Relaxed structures: FrY2F7

One point defect at a time was put into FrY2F7: F vacancy (site 2 of 3); F vacancy (site 3 of 3); Fr interstitial. The perfect cell has 30 atoms. Its lattice was held, and the atoms relaxed.

FrY2F7 (Cmmm), relaxed in PBEsol:
{"group": "Cmmm", "cell": {"a": 6.976, "b": 11.584, "c": 4.382}, "sites": [["F", "2c", 0, 0.5, 0.5], ["F", "4i", 0, 0.3018, 0], ["F", "8q", 0.1886, 0.15, 0.5], ["Fr", "2a", 0, 0, 0], ["Y", "4j", 0, 0.309, 0.5]]}

A neutral F vacancy (site 2 of 3) in FrY2F7 (Cmmm), 30-atom cell, spin-polarized, relaxed in PBEsol:
29
Lattice="3.4881 -5.7919 4.3821 3.4881 5.7919 4.3821 -6.9761 0 4.3821" pbc="T T T"
F 1.321 -1.736 2.192
F 1.316 1.738 2.189
F 0.024 -3.506 4.381
Fr -6.971 0 4.38
Fr -0.006 0 4.384
F 3.464 2.286 4.383
F -0.002 3.493 4.386
F 2.173 -4.054 6.575
F -2.178 -4.045 6.563
Y 0 -3.581 6.571
Y -3.489 -2.208 6.57
Y 3.488 -2.213 6.573
F -1.322 -1.74 6.572
F 1.314 -1.74 6.571
F -3.485 -0.004 6.581
F 3.488 0.001 6.573
F -1.31 1.747 6.583
F 1.311 1.749 6.585
Y -3.488 2.211 6.575
Y 3.488 2.213 6.573
Y 0 3.584 6.576
F -2.166 4.052 6.575
F 2.167 4.056 6.572
F 0 -3.498 8.764
F -3.486 -2.299 8.76
Fr 0 -0.009 8.764
F 3.485 -0.004 10.947
F -1.311 1.749 10.944
F -1.314 -1.74 10.958

A neutral F vacancy (site 2 of 3) in FrY2F7 (Cmmm), 30-atom cell, spin-polarized, relaxed in r2SCAN:
29
Lattice="3.5004 -5.8298 4.4054 3.5004 5.8298 4.4054 -7.0007 0 4.4054" pbc="T T T"
F 1.326 -1.751 2.204
F 1.322 1.756 2.196
F 0.027 -3.529 4.404
Fr 0 0.005 4.408
F 3.473 2.301 4.407
F -0.003 3.519 4.413
F -2.187 -4.069 6.593
F 2.178 -4.074 6.615
Y -0.001 -3.608 6.606
Y -3.501 -2.218 6.591
Y 3.5 -2.224 6.608
F -1.326 -1.754 6.604
F 1.32 -1.758 6.603
F -3.494 -0.004 6.629
F 3.5 0.002 6.608
F -1.313 1.761 6.623
F 1.315 1.765 6.63
Y -3.499 2.222 6.61
Y 3.5 2.226 6.608
Y 0 3.611 6.625
F -2.174 4.076 6.612
F 2.175 4.079 6.607
Fr -3.5 -5.825 8.808
F 0 -3.529 8.811
F -3.497 -2.311 8.803
Fr 0 -0.021 8.811
F -1.32 -1.758 11.018
F 3.494 -0.004 10.993
F -1.315 1.765 10.992

A neutral F vacancy (site 3 of 3) in FrY2F7 (Cmmm), 30-atom cell, spin-polarized, relaxed in PBEsol:
29
Lattice="3.4881 -5.7919 4.3821 3.4881 5.7919 4.3821 -6.9761 0 4.3821" pbc="T T T"
F 1.311 -1.732 2.185
F -3.478 0.002 2.194
F 0.01 -3.498 4.384
F 3.451 -2.259 4.382
Fr 0.006 0.007 4.373
F -0.037 3.53 4.383
F -2.17 -4.056 6.574
F 2.198 -4.052 6.565
Y -0.003 -3.584 6.575
Y -3.492 -2.213 6.574
Y 3.451 -2.191 6.573
F -1.326 -1.74 6.58
F 1.284 -1.733 6.573
F -3.511 -0.001 6.572
F 3.517 0.014 6.572
F -1.297 1.725 6.573
F 1.322 1.737 6.578
Y -3.466 2.195 6.573
Y 3.491 2.224 6.571
Y 0.002 3.579 6.573
F -2.176 4.055 6.579
F 2.172 4.063 6.568
F 0.05 -3.498 8.763
Fr -0.008 -0.006 8.774
Fr 6.973 -0.001 8.761
F -3.443 2.298 8.763
F -0.004 3.499 8.763
F -1.346 -1.846 10.951
F -1.31 1.742 10.963

A neutral F vacancy (site 3 of 3) in FrY2F7 (Cmmm), 30-atom cell, spin-polarized, relaxed in r2SCAN:
29
Lattice="3.5004 -5.8298 4.4054 3.5004 5.8298 4.4054 -7.0007 0 4.4054" pbc="T T T"
F 1.317 -1.751 2.195
F -3.494 0 2.211
F 0.004 -3.523 4.407
F 3.463 -2.267 4.404
Fr 0.003 0.003 4.396
F -0.037 3.559 4.406
Fr 3.496 5.828 4.406
F -2.177 -4.077 6.614
F 2.205 -4.075 6.599
Y 0.001 -3.61 6.61
Y -3.504 -2.225 6.609
Y 3.475 -2.205 6.608
F -1.328 -1.759 6.618
F 1.297 -1.754 6.606
F -3.523 -0.001 6.601
F 3.53 0.014 6.606
F -1.308 1.742 6.605
F 1.326 1.754 6.606
Y -3.491 2.212 6.607
Y 3.503 2.232 6.606
Y -0.005 3.604 6.608
F -2.185 4.077 6.618
F 2.175 4.078 6.601
F 0.054 -3.521 8.81
Fr -0.007 -0.004 8.818
F -3.453 2.309 8.81
F 0.001 3.52 8.811
F -1.343 -1.836 11.008
F -1.316 1.758 11.026

A neutral Fr interstitial in FrY2F7 (Cmmm), 30-atom cell, spin-polarized, relaxed in PBEsol:
31
Lattice="3.4881 -5.7919 4.3821 3.4881 5.7919 4.3821 -6.9761 0 4.3821" pbc="T T T"
F 1.34 -1.785 1.947
F 1.34 1.785 1.947
F 0.15 -3.372 4.347
Fr 0.988 0 4.309
F 0.15 3.372 4.347
F 3.267 -2.296 4.419
Fr -2.626 0 4.385
F 3.267 2.296 4.419
F -1.361 -1.72 6.424
F -1.361 1.72 6.424
Y -0.014 -3.508 6.513
F 3.438 0 6.464
Y -0.014 3.508 6.513
Y -3.504 -2.329 6.625
Y 3.486 -2.213 6.581
Y 3.486 2.213 6.581
Y -3.504 2.329 6.625
F 2.175 -4.045 6.707
F 1.328 -1.71 6.654
F 1.328 1.71 6.654
F 2.175 4.045 6.707
F -2.132 -4.092 6.782
F -2.132 4.092 6.782
F -3.57 0 7.012
F -0.063 -3.137 8.763
Fr -0.035 0 8.784
Fr 6.701 0 8.838
F -0.063 3.137 8.763
F 3.477 0 10.462
F -1.354 -1.659 10.996
F -1.354 1.659 10.996
